Relaxed structures from a DFT study of the 180° domain wall on (10-10) in wurtzite Al0.333Sc0.333Ga0.333N

They can include metastable forms and reference structures, such as a clean host or a free molecule. Learned potentials proposed many of the starting structures, and made any amorphous part.

The alloy with the wall at one place (Al36Ga36N108Sc36), relaxed in r2SCAN+rVV10:
216
Lattice="10.2395 0 0.0083 0 9.8225 -0.0058 0.0202 1.6235 25.5683" pbc="T T T"
N 3.002 2.402 0.797
Sc 5.096 2.386 0.883
N 2.68 5.762 0.933
Al 9.749 2.41 1.028
Ga 4.768 5.676 1.007
N 7.911 5.671 0.955
Sc 10.037 5.678 0.994
N 2.929 8.826 1.033
Al 4.833 8.891 0.974
N 7.881 8.884 0.997
N 7.742 2.419 1.052
Ga 9.865 8.975 1.059
N 5.47 7.308 1.725
N 0.208 0.837 1.756
Sc 2.321 0.756 1.827
Al 7.349 7.264 1.842
N 0.155 3.887 1.944
Sc 2.27 3.97 1.852
Al 7.345 4.115 1.924
N 5.328 0.602 1.95
Ga 7.292 0.67 1.952
N 5.444 4.149 1.985
Ga 2.189 7.353 1.968
N 0.237 7.453 2.039
Al 9.836 4.015 3.746
Sc 4.914 7.296 3.735
Ga 4.761 0.678 3.817
N 7.873 0.698 3.836
Sc 9.959 0.736 3.778
N 2.924 4.037 3.787
Ga 4.844 4.025 3.833
N 7.906 4.051 3.76
N 7.848 7.267 3.751
Al 9.808 7.284 3.802
N 2.85 7.356 3.806
N 2.778 0.615 3.87
N 0.149 5.644 4.521
N 0.292 2.512 4.646
N 5.29 2.337 4.748
Ga 7.292 2.395 4.696
Al 7.336 5.628 4.73
Al 7.359 8.888 4.728
N 5.486 8.982 4.744
Sc 2.361 2.38 4.819
N 5.428 5.592 4.82
Sc 2.241 5.668 4.769
N 0.197 8.786 4.786
Ga 2.17 8.862 4.835
N 7.924 2.474 6.538
Sc 10 2.389 6.624
Sc 9.92 5.633 6.567
N 7.839 5.659 6.568
N 7.864 8.747 6.582
Ga 4.731 2.345 6.677
Ga 4.755 5.61 6.663
Ga 9.871 8.848 6.653
N 2.745 8.898 6.746
Sc 4.832 8.882 6.688
N 2.783 5.611 6.82
N 2.739 2.338 6.88
N 5.34 3.974 7.477
Ga 7.282 4.034 7.509
Al 7.286 7.174 7.55
N 0.377 7.3 7.486
N 0.252 0.628 7.615
Sc 7.425 0.759 7.574
N 0.373 4.028 7.631
Al 2.245 7.262 7.628
Al 2.184 0.676 7.674
N 5.363 0.793 7.654
Al 2.252 3.997 7.728
N 5.386 7.141 7.718
N 7.915 7.164 9.332
Sc 10.003 7.243 9.436
N 2.772 0.75 9.501
Ga 4.732 0.708 9.501
Ga 9.926 0.741 9.512
Sc 4.876 4.009 9.491
N 7.733 3.992 9.459
Sc 9.896 3.957 9.537
N 2.788 7.213 9.476
Al 4.715 7.238 9.509
N 7.984 0.854 9.574
N 2.751 3.965 9.572
N 0.309 8.973 10.345
N 5.441 2.258 10.402
Al 7.315 2.393 10.421
Al 2.271 5.608 10.448
Ga 7.26 5.666 10.412
N 5.23 8.839 10.378
Ga 2.256 8.9 10.39
Sc 7.327 8.867 10.383
N 0.331 2.258 10.516
Al 2.214 2.335 10.457
N 0.394 5.598 10.46
N 5.302 5.778 10.547
N 7.887 2.557 12.239
N 2.758 2.371 12.299
Ga 9.883 2.381 12.349
N 2.835 5.634 12.292
N 7.846 5.63 12.3
Ga 4.741 8.842 12.3
N 8.009 8.753 12.303
N 2.741 8.868 12.319
Sc 10.066 8.912 12.332
Sc 4.844 2.344 12.359
Sc 9.927 5.602 12.375
Al 4.756 5.688 12.368
N 0.353 3.886 13.248
Al 2.255 4.017 13.165
Al 7.276 4.085 13.183
Al 2.303 7.22 13.223
Ga 7.311 7.244 13.228
N 5.45 10.394 13.169
Sc 7.552 10.525 13.229
Ga 2.201 10.553 13.209
N 5.366 4.149 13.255
N 0.419 7.245 13.252
N 5.302 7.249 13.3
N 0.129 10.649 13.412
N 2.397 4.135 15.04
Al 5.499 4.072 15.148
N 7.421 4.066 15.082
N 2.446 7.226 15.108
Ga 0.421 3.956 15.168
Al 5.511 7.244 15.212
Sc 0.342 7.296 15.25
N 7.471 7.336 15.207
N 2.371 10.42 15.156
Sc 5.336 10.463 15.201
Al 0.418 10.545 15.278
N 7.433 10.459 15.277
N 4.9 2.507 15.997
N 9.952 5.499 16.028
Ga 8.022 5.649 16.026
Ga 3.036 5.651 16.046
Sc 2.806 2.435 16.083
Sc 8.102 2.368 16.114
N 4.986 5.643 16.05
Ga 2.955 8.784 16.088
Al 8.053 8.922 16.137
N 0.03 2.331 16.204
N 4.89 8.707 16.192
N 9.945 9.072 16.191
N 2.458 5.591 17.938
Ga 5.516 5.67 17.942
N 7.481 5.714 17.918
N 2.221 8.739 17.886
Sc 5.432 2.344 17.994
Sc 0.38 5.576 17.957
Ga 5.55 8.84 18.016
Al 0.336 8.929 17.957
N 7.508 8.925 17.974
N 7.519 2.229 18.098
Al 0.437 2.348 18.093
N 2.36 2.465 18.135
N 9.991 7.356 18.804
Al 2.974 4.069 18.93
N 4.885 4.103 18.913
Ga 2.968 7.223 18.892
N 4.94 7.242 18.935
Ga 8.056 7.304 18.897
Sc 2.821 10.426 18.945
N 4.88 10.413 18.939
Al 8.123 10.463 18.931
N 10.101 10.526 18.933
N 10.098 3.882 19.04
Sc 8.021 4.011 18.996
N 7.492 10.36 20.727
Al 0.454 3.943 20.822
N 2.403 4.098 20.753
Sc 0.292 7.246 20.78
N 2.374 7.28 20.775
Ga 5.543 7.272 20.793
N 7.546 7.263 20.847
Ga 5.531 10.439 20.778
Al 0.365 10.509 20.789
Sc 5.372 4.036 20.921
N 2.248 10.35 20.919
N 7.421 4.066 20.953
N 10.159 2.322 21.658
Al 2.979 8.81 21.703
N 4.879 8.861 21.669
Al 8.06 8.878 21.74
N 9.916 9.001 21.658
N 5.01 2.176 21.845
Sc 2.866 2.304 21.773
Sc 8.02 2.284 21.758
N 10.055 5.446 21.808
Ga 8.103 5.63 21.839
Ga 2.927 5.7 21.768
N 4.87 5.805 21.838
N 2.454 8.777 23.521
Ga 5.529 5.644 23.64
Sc 0.327 8.876 23.592
Al 5.578 2.3 23.663
Sc 0.276 2.433 23.739
N 2.329 2.49 23.745
Ga 0.394 5.564 23.681
N 2.352 5.573 23.665
N 7.467 5.691 23.705
Sc 5.478 8.873 23.674
N 7.608 8.891 23.658
N 7.513 2.289 23.806
N 4.977 3.941 24.334
Al 3.069 4.018 24.501
Ga 2.931 7.214 24.539
N 9.973 7.165 24.507
Ga 7.971 4.03 24.613
Al 8.08 7.254 24.591
Sc 2.901 10.521 24.581
N 9.92 4.118 24.741
N 4.9 7.143 24.664
Al 8.066 10.496 24.654
N 10.018 10.507 24.704
N 5.008 10.64 24.661

The alloy with the wall at one place (Al36Ga36N108Sc36), relaxed in r2SCAN+rVV10:
216
Lattice="10.2395 0 0 0 9.8225 0 -0.0641 1.5811 25.5578" pbc="T T T"
N 7.873 9.064 0.849
N 2.801 2.372 0.904
N 2.855 5.58 0.923
N 2.851 8.979 0.86
Al 4.777 8.999 0.948
Al 4.769 2.343 1.002
N 7.87 2.394 1.006
Sc 9.965 2.415 1.042
Sc 4.966 5.574 1
Ga 9.839 8.885 0.965
N 7.829 5.494 1.103
Al 9.787 5.651 1.091
N 0.338 0.606 1.779
Ga 2.256 0.717 1.807
Ga 7.253 0.783 1.848
Ga 2.219 3.995 1.841
Sc 2.148 7.303 1.832
N 5.376 7.439 1.807
N 5.281 0.747 1.869
Sc 7.469 7.342 1.943
N 5.44 3.801 1.968
Al 7.315 3.904 1.968
N 0.263 4.192 2.004
N 10.213 7.258 2
Sc 10.008 0.702 3.735
N 7.946 0.833 3.68
N 2.871 3.877 3.677
N 2.699 0.667 3.761
Ga 4.706 0.738 3.762
Ga 4.801 3.904 3.797
N 7.937 3.98 3.776
Al 9.85 4.064 3.782
Sc 4.83 7.305 3.793
N 2.742 7.369 3.823
Al 9.826 7.215 3.897
N 7.908 7.148 3.984
N 0.269 2.502 4.593
Ga 2.208 2.349 4.654
N 5.351 2.301 4.735
Ga 7.32 2.37 4.721
N 5.42 5.516 4.737
N 0.143 5.619 4.722
Sc 2.234 5.559 4.699
Al 2.153 8.909 4.726
N 5.364 9.029 4.731
Al 7.335 5.506 4.755
N 0.203 8.778 4.819
Sc 7.409 8.993 4.772
N 7.948 5.383 6.548
Al 9.823 5.556 6.527
N 2.755 8.967 6.514
Sc 9.96 2.349 6.589
N 2.748 2.362 6.572
Ga 4.736 2.354 6.588
N 7.887 2.368 6.642
Ga 4.825 5.565 6.627
Al 9.843 8.881 6.635
N 2.88 5.5 6.662
Sc 4.821 8.91 6.712
N 7.951 9.029 6.751
N 5.407 3.935 7.444
N 0.358 4.113 7.418
N 10.161 7.195 7.434
N 0.248 0.562 7.541
Ga 2.221 0.712 7.507
Al 7.302 3.927 7.521
Al 2.259 3.956 7.481
Sc 2.108 7.247 7.466
N 5.337 0.847 7.616
Ga 7.327 0.796 7.615
N 5.425 7.125 7.645
Sc 7.573 7.172 7.581
N 2.476 3.907 9.361
Ga 0.301 0.681 9.495
N 2.296 0.697 9.487
Ga 5.376 0.684 9.54
Sc 0.265 3.966 9.458
Sc 5.278 3.964 9.499
N 7.454 3.975 9.489
Al 5.528 7.253 9.53
N 2.092 7.392 9.489
N 7.352 0.747 9.597
Sc -0.025 7.295 9.555
N 7.501 7.236 9.698
N 4.745 8.819 10.249
N 9.823 2.257 10.305
Al 2.826 8.905 10.325
Ga 2.872 2.307 10.407
Al 7.956 2.347 10.399
Sc 2.836 5.695 10.384
N 4.822 2.217 10.534
Al 7.931 5.547 10.521
N 4.921 5.775 10.5
Ga 7.977 8.982 10.524
N 9.901 9.05 10.55
N 9.827 5.541 10.556
N 2.165 2.471 12.22
N 2.256 8.908 12.154
Sc 0.097 2.39 12.31
Ga 5.509 2.35 12.335
N 7.55 2.365 12.332
N 2.195 5.551 12.323
Al 5.451 5.636 12.31
Al 0.317 8.934 12.292
Sc 5.352 8.899 12.287
Ga 0.264 5.618 12.357
N 7.358 5.563 12.35
N 7.418 8.949 12.404
N 4.822 4.02 13.073
N 9.978 7.329 13.101
Ga 2.847 3.99 13.211
Ga 7.998 7.245 13.21
Sc 2.764 10.606 13.233
Al 7.981 4.024 13.304
Sc 2.768 7.226 13.311
N 4.878 7.15 13.293
N 9.951 10.418 13.305
Al 8.028 10.519 13.277
N 4.856 10.634 13.33
N 9.854 4.128 13.388
N 7.446 3.95 15.13
Al 0.269 3.989 15.144
N 2.208 4.034 15.109
Sc 5.366 3.966 15.083
Ga 5.517 7.225 15.133
Al 0.242 10.528 15.111
N 7.444 10.583 15.092
Sc 0.08 7.212 15.155
N 7.539 7.163 15.177
N 2.124 10.495 15.185
Ga 5.484 10.525 15.166
N 2.143 7.184 15.287
N 9.934 2.34 15.895
Al 8.014 2.343 16.01
N 4.761 5.68 16.032
N 4.951 8.854 16.043
N 4.845 2.264 16.14
Al 7.995 5.488 16.129
Ga 2.811 5.603 16.138
Ga 7.97 8.946 16.052
N 9.914 9.017 16.055
Sc 2.772 2.332 16.182
N 9.895 5.442 16.195
Sc 2.855 8.862 16.197
N 7.48 2.33 17.884
N 7.337 5.447 17.905
N 7.389 8.958 17.909
Sc 0.158 2.332 17.956
Ga 5.471 2.285 17.974
Sc 5.263 5.537 18.011
Ga 0.337 5.553 18.024
Sc 0.265 8.848 18.023
Ga 5.425 8.892 17.955
N 2.382 5.552 18.124
N 2.241 2.304 18.21
N 2.336 8.873 18.23
N 4.793 10.503 18.811
Al 7.931 3.918 18.859
N 9.812 4.026 18.909
Sc 7.887 7.206 18.918
Ga 7.95 10.529 18.926
N 4.779 3.782 19.042
Al 2.892 3.875 19.044
N 9.963 7.124 18.997
Al 2.89 7.252 19.044
N 4.816 7.314 18.983
Al 2.897 10.517 19.02
N 9.876 10.493 18.99
N 7.313 3.811 20.657
Al 5.417 3.877 20.823
Sc 0.291 3.983 20.824
Ga 5.423 7.251 20.85
Sc 5.339 10.523 20.814
N 7.453 10.452 20.828
N 2.394 3.917 20.872
Ga 0.327 7.215 20.859
N 2.315 7.237 20.873
N 7.355 7.383 20.905
Sc 0.327 10.471 20.892
N 2.488 10.532 20.911
Ga 7.936 2.295 21.742
N 4.949 5.525 21.699
Sc 7.858 5.549 21.722
N 4.727 8.792 21.723
N 9.878 2.32 21.799
Al 2.965 2.356 21.829
Ga 2.96 5.574 21.761
N 9.914 5.67 21.775
Al 2.876 8.846 21.78
Al 8.015 8.903 21.799
N 4.855 2.439 21.907
N 9.929 8.756 21.881
N 2.383 2.345 23.649
Ga 5.428 5.467 23.637
N 7.401 9.037 23.578
Sc 0.298 2.304 23.727
N 7.365 2.305 23.657
Al 5.444 2.376 23.715
N 2.431 5.544 23.658
N 7.366 5.453 23.694
Sc 0.321 5.69 23.716
N 2.373 8.906 23.662
Sc 5.349 8.942 23.656
Ga 0.328 8.827 23.751
Al 2.94 3.936 24.549
N 4.99 7.118 24.514
Ga 2.96 7.197 24.538
Al 7.965 10.547 24.519
Al 2.923 10.579 24.538
N 4.848 3.914 24.642
Ga 7.936 3.899 24.62
N 9.917 4.005 24.596
Sc 7.803 7.238 24.595
N 9.888 10.394 24.602
N 4.822 10.684 24.621
N 9.922 7.329 24.787

The alloy with the wall at one place (Al36Ga36N108Sc36), relaxed in r2SCAN+rVV10:
216
Lattice="10.2395 0 0 0 9.8225 0 -0.0641 1.5811 25.5578" pbc="T T T"
N 2.796 2.374 0.908
N 2.85 5.58 0.93
N 2.847 8.98 0.863
N 7.869 9.066 0.852
Al 4.765 2.344 1.003
N 7.87 2.396 1.012
Sc 9.965 2.42 1.046
Sc 4.961 5.573 1.005
Ga 9.834 8.885 0.97
Al 4.772 9 0.95
N 7.825 5.496 1.108
Al 9.783 5.654 1.097
N 0.331 0.608 1.781
Ga 2.25 0.718 1.81
Ga 2.214 3.995 1.849
Sc 2.146 7.306 1.837
N 5.367 7.44 1.809
N 5.279 0.749 1.868
Ga 7.251 0.784 1.854
Sc 7.459 7.345 1.945
N 5.438 3.8 1.969
Al 7.312 3.906 1.976
N 0.258 4.196 2.015
N 10.211 7.26 2.008
Sc 10.003 0.706 3.737
N 7.943 0.834 3.687
N 2.867 3.876 3.683
N 2.691 0.664 3.761
Ga 4.702 0.739 3.755
Ga 4.796 3.903 3.795
N 7.928 3.984 3.787
Al 9.838 4.067 3.793
Sc 4.824 7.31 3.795
N 2.733 7.373 3.83
Al 9.816 7.215 3.904
N 7.901 7.151 3.981
N 0.267 2.506 4.595
Ga 2.207 2.346 4.662
N 5.342 2.299 4.736
Ga 7.317 2.369 4.73
N 5.42 5.517 4.729
N 0.121 5.619 4.742
Sc 2.208 5.56 4.698
Al 2.134 8.911 4.734
N 5.383 9.035 4.718
Al 7.34 5.516 4.768
N 0.176 8.783 4.834
Sc 7.432 8.99 4.792
N 2.746 8.987 6.508
N 2.711 2.349 6.586
Sc 9.989 2.345 6.589
Ga 4.714 2.357 6.584
N 7.907 2.368 6.641
N 7.949 5.426 6.577
N 2.836 5.469 6.649
Ga 4.777 5.545 6.59
Al 9.844 5.587 6.566
Al 9.858 8.851 6.671
Sc 4.808 8.958 6.674
N 7.944 8.991 6.791
N 5.419 3.942 7.414
Al 2.218 3.942 7.53
Al 7.284 3.929 7.502
N 0.325 4.106 7.492
N 0.072 7.199 7.473
Sc 2.216 7.246 7.51
N 0.242 0.553 7.596
Ga 2.184 0.698 7.561
Ga 7.322 0.801 7.648
N 5.371 0.871 7.636
N 5.275 7.136 7.627
Sc 7.403 7.168 7.623
N 2.851 3.856 9.295
N 2.785 0.676 9.443
Sc 4.957 3.932 9.427
Sc 9.81 4.003 9.414
Al 4.729 7.274 9.444
Ga 4.739 0.704 9.455
Ga 9.889 0.684 9.459
N 7.931 0.767 9.524
N 7.616 3.983 9.468
N 2.788 7.391 9.491
N 7.899 7.184 9.647
Sc 9.966 7.279 9.551
N 5.391 8.859 10.193
N 0.257 2.305 10.312
Ga 2.205 2.338 10.306
Sc 2.375 5.552 10.411
Ga 7.321 8.912 10.37
Al 2.208 8.955 10.399
N 5.409 2.186 10.476
Al 7.282 2.308 10.454
N 0.308 5.555 10.502
Al 7.212 5.636 10.466
N 5.282 5.77 10.477
N 0.297 9.021 10.522
N 2.893 8.89 12.146
N 2.755 2.48 12.207
Sc 4.941 8.875 12.234
Ga 4.735 2.388 12.267
N 7.849 2.354 12.286
Sc 9.942 2.363 12.323
N 7.874 5.55 12.263
Al 4.813 5.613 12.319
Ga 9.834 5.633 12.297
Al 9.816 8.949 12.287
N 7.84 8.971 12.316
N 2.951 5.548 12.386
N 5.424 4.008 13.029
N 0.097 7.327 13.065
Ga 2.199 4.039 13.239
Al 7.32 3.963 13.167
Ga 7.398 7.219 13.191
Sc 2.219 7.252 13.213
N 0.195 10.424 13.25
Sc 2.322 10.534 13.2
Al 7.285 10.603 13.205
N 0.219 4.125 13.32
N 5.404 7.133 13.269
N 5.319 10.64 13.277
Sc 5.308 3.974 15.092
N 7.437 3.95 15.091
Sc 10.181 7.211 15.139
Al 0.268 10.526 15.122
N 7.44 10.58 15.101
Al 0.303 3.982 15.193
N 2.265 4.01 15.215
Ga 5.527 7.226 15.198
N 7.6 7.167 15.201
N 2.176 10.474 15.249
Ga 5.46 10.524 15.226
N 2.066 7.166 15.275
N 9.93 2.335 15.873
Al 8.014 2.348 15.971
N 4.745 5.706 16.043
N 9.909 9.036 16.049
Al 7.987 5.458 16.116
Ga 2.796 5.632 16.144
N 4.945 8.848 16.062
Ga 7.975 8.972 16.051
Sc 2.801 2.302 16.234
N 4.861 2.266 16.16
N 9.881 5.418 16.197
Sc 2.846 8.808 16.195
N 7.491 2.33 17.873
N 7.327 5.439 17.898
N 7.384 8.959 17.91
Sc 0.147 2.327 17.951
Ga 5.487 2.285 17.993
Sc 5.255 5.535 18.021
Ga 0.336 5.551 18.025
Sc 0.269 8.845 18.015
Ga 5.421 8.891 17.976
N 2.377 5.557 18.139
N 2.225 2.299 18.246
N 2.336 8.865 18.24
N 4.79 10.504 18.82
Al 7.931 3.916 18.856
N 9.811 4.023 18.91
Sc 7.882 7.201 18.911
Ga 7.951 10.527 18.924
N 4.774 3.78 19.048
N 9.957 7.123 18.992
N 4.814 7.311 18.994
Al 2.891 10.509 19.032
N 9.875 10.486 18.988
Al 2.884 3.875 19.055
Al 2.885 7.248 19.057
N 7.31 3.809 20.656
Al 5.413 3.875 20.828
Sc 0.289 3.98 20.824
Sc 5.337 10.522 20.823
N 7.451 10.452 20.828
N 2.392 3.917 20.884
Ga 0.321 7.214 20.858
N 2.31 7.236 20.885
Ga 5.423 7.249 20.858
N 7.355 7.382 20.903
Sc 0.325 10.468 20.892
N 2.486 10.527 20.923
Ga 7.934 2.294 21.743
N 4.947 5.523 21.705
Sc 7.854 5.547 21.723
N 4.724 8.789 21.731
N 9.876 2.317 21.801
Al 2.961 2.354 21.836
Ga 2.956 5.574 21.77
N 9.91 5.668 21.774
Al 2.872 8.843 21.79
Al 8.013 8.901 21.799
N 4.852 2.438 21.912
N 9.926 8.755 21.884
Ga 5.425 5.466 23.642
N 7.398 9.036 23.58
Sc 0.294 2.303 23.73
N 2.378 2.345 23.654
N 7.362 2.305 23.66
Al 5.441 2.376 23.72
N 2.425 5.544 23.665
N 7.364 5.453 23.697
Sc 0.316 5.69 23.716
N 2.369 8.904 23.67
Sc 5.346 8.94 23.663
Ga 0.324 8.826 23.755
N 4.985 7.116 24.52
Ga 2.954 7.196 24.545
Al 7.961 10.547 24.522
Al 2.918 10.579 24.542
Al 2.934 3.936 24.553
N 4.843 3.914 24.645
Ga 7.934 3.9 24.625
N 9.914 4.005 24.6
Sc 7.801 7.238 24.6
N 9.884 10.393 24.606
N 4.817 10.684 24.624
N 9.919 7.328 24.793

The alloy with the wall at one place (Al36Ga36N108Sc36), relaxed in r2SCAN+rVV10:
216
Lattice="10.2395 0 0 0 9.8225 0 -0.0641 1.5811 25.5578" pbc="T T T"
N 2.784 2.373 0.909
N 2.837 5.579 0.928
N 2.833 8.979 0.863
N 7.857 9.065 0.859
Al 4.752 2.343 1.003
N 7.855 2.395 1.018
Sc 4.947 5.572 1.003
Ga 9.823 8.884 0.975
Al 4.758 8.999 0.95
Sc 9.949 2.418 1.052
N 7.814 5.495 1.113
Al 9.771 5.653 1.102
N 0.32 0.607 1.785
Ga 2.239 0.717 1.81
Ga 2.203 3.994 1.848
Sc 2.135 7.304 1.839
N 5.353 7.438 1.809
N 5.267 0.747 1.868
Ga 7.239 0.783 1.859
Sc 7.446 7.343 1.949
N 5.426 3.8 1.968
Al 7.3 3.906 1.979
N 0.247 4.195 2.018
N 10.202 7.259 2.011
Sc 9.995 0.706 3.74
N 7.935 0.834 3.69
N 2.859 3.876 3.683
N 2.683 0.663 3.76
Ga 4.694 0.739 3.755
Ga 4.789 3.903 3.795
N 7.92 3.983 3.79
Al 9.829 4.066 3.795
Sc 4.816 7.309 3.796
N 2.725 7.372 3.831
Al 9.808 7.214 3.906
N 7.894 7.15 3.984
N 0.26 2.506 4.598
Ga 2.201 2.346 4.661
N 5.336 2.299 4.736
Ga 7.311 2.368 4.734
N 5.414 5.516 4.729
N 0.114 5.618 4.744
Sc 2.201 5.558 4.698
Al 2.127 8.91 4.732
N 5.378 9.035 4.717
Al 7.334 5.516 4.77
N 0.17 8.782 4.836
Sc 7.427 8.989 4.795
N 2.743 8.988 6.504
N 2.708 2.348 6.582
Sc 9.988 2.343 6.592
Ga 4.712 2.358 6.583
N 7.907 2.367 6.644
N 7.946 5.426 6.58
N 2.833 5.467 6.649
Ga 4.773 5.544 6.59
Al 9.841 5.587 6.568
Al 9.855 8.849 6.673
Sc 4.806 8.961 6.672
N 7.941 8.99 6.794
N 5.42 3.942 7.413
Al 2.216 3.939 7.527
Al 7.284 3.929 7.505
N 0.323 4.107 7.495
N 0.074 7.198 7.473
Sc 2.218 7.248 7.506
N 0.241 0.549 7.6
Ga 2.183 0.698 7.557
N 5.373 0.873 7.634
N 5.269 7.138 7.623
Sc 7.397 7.168 7.626
Ga 7.324 0.8 7.654
N 2.858 3.847 9.287
N 2.789 0.674 9.432
Sc 4.964 3.925 9.425
Sc 9.805 4 9.415
Al 4.729 7.272 9.443
Ga 4.743 0.702 9.451
Ga 9.891 0.68 9.464
N 7.934 0.764 9.532
N 7.619 3.98 9.474
Sc 9.965 7.28 9.549
N 2.786 7.39 9.489
N 7.902 7.185 9.645
N 5.397 8.857 10.187
N 0.269 2.303 10.305
Ga 2.22 2.333 10.305
Sc 2.358 5.543 10.387
Ga 7.329 8.907 10.383
Al 2.213 8.958 10.391
N 5.415 2.178 10.482
Al 7.29 2.306 10.467
N 0.288 5.555 10.516
Al 7.223 5.639 10.477
N 5.296 5.764 10.457
N 0.299 9.017 10.535
N 2.905 8.921 12.13
N 2.756 2.467 12.209
Sc 4.961 8.922 12.222
Ga 4.759 2.377 12.275
N 7.88 2.369 12.291
Sc 9.96 2.382 12.305
N 2.943 5.53 12.339
Al 4.812 5.604 12.28
N 7.866 5.577 12.288
Ga 9.832 5.656 12.318
Al 9.81 8.931 12.297
N 7.835 8.95 12.329
N 5.466 4.015 13.027
N 0.156 7.331 13.107
Al 7.339 3.974 13.188
N 5.34 7.149 13.24
Sc 2.263 7.254 13.171
Sc 2.242 10.532 13.189
Al 7.349 10.604 13.245
N 5.441 0.841 13.3
Ga 2.179 4.041 13.26
Ga 7.313 7.221 13.257
N 0.143 10.429 13.275
N 0.218 4.139 13.366
Sc 4.884 3.953 15.013
N 2.83 4.026 15.096
N 7.858 3.975 15.091
Al 9.82 3.986 15.148
Ga 4.741 7.202 15.086
Sc 9.952 7.248 15.139
Ga 4.834 10.547 15.134
N 7.926 10.55 15.081
Al 9.857 10.519 15.087
N 2.916 10.562 15.107
N 2.767 7.133 15.185
N 7.853 7.203 15.166
N 0.129 2.339 15.863
Al 7.376 2.316 16.02
Al 7.274 5.581 16.037
N 5.389 5.661 15.962
N 5.249 8.851 16.013
Ga 7.285 8.908 15.968
N 0.313 9.022 15.998
N 5.458 2.273 16.091
Sc 2.24 2.359 16.1
N 0.235 5.472 16.148
Ga 2.223 5.541 16.11
Sc 2.455 8.894 16.168
N 7.542 2.332 17.946
N 7.297 5.445 17.937
N 7.387 8.954 17.917
Sc -0.011 2.331 17.966
Ga 5.467 2.28 18.018
Sc 5.17 5.531 17.999
Sc 0.194 8.846 18.048
Ga 5.371 8.888 17.993
Ga 0.323 5.561 18.086
N 2.432 5.555 18.142
N 2.158 2.302 18.202
N 2.285 8.865 18.263
N 4.74 10.509 18.792
Al 7.906 3.947 18.881
N 9.783 4.056 18.928
Sc 7.85 7.19 18.919
Al 2.859 3.848 19.032
N 4.755 3.758 19.045
N 9.929 7.112 19.019
N 4.792 7.316 18.989
Al 2.838 10.53 19
Ga 7.923 10.507 18.957
N 9.842 10.481 19.029
Al 2.868 7.258 19.053
N 7.287 3.813 20.676
Al 5.394 3.875 20.831
Sc 0.273 3.976 20.837
N 7.399 10.447 20.846
Sc 5.283 10.525 20.815
N 2.374 3.912 20.871
Ga 0.303 7.214 20.878
N 2.291 7.233 20.884
Ga 5.405 7.246 20.86
N 7.333 7.38 20.917
Sc 0.321 10.468 20.91
N 2.479 10.534 20.915
N 4.923 5.522 21.701
Sc 7.841 5.548 21.735
N 4.704 8.787 21.727
Ga 7.906 2.289 21.75
N 9.85 2.313 21.807
Al 2.942 2.357 21.836
Ga 2.935 5.57 21.763
N 9.899 5.663 21.79
Al 2.854 8.842 21.784
Al 7.986 8.902 21.809
N 4.832 2.439 21.915
N 9.902 8.756 21.892
Ga 5.406 5.465 23.641
N 7.381 9.034 23.592
Sc 0.274 2.303 23.735
N 2.359 2.344 23.654
N 7.345 2.303 23.669
Al 5.425 2.374 23.722
N 2.412 5.541 23.664
N 7.344 5.452 23.705
Sc 0.305 5.688 23.729
N 2.351 8.905 23.666
Sc 5.331 8.94 23.66
Ga 0.306 8.826 23.761
N 4.969 7.116 24.517
Ga 2.94 7.196 24.542
Al 7.945 10.545 24.53
Al 2.901 10.578 24.541
Al 2.92 3.934 24.555
N 4.827 3.913 24.645
Ga 7.916 3.898 24.631
N 9.896 4.004 24.606
Sc 7.786 7.236 24.606
N 9.869 10.393 24.612
N 4.801 10.682 24.624
N 9.905 7.328 24.798
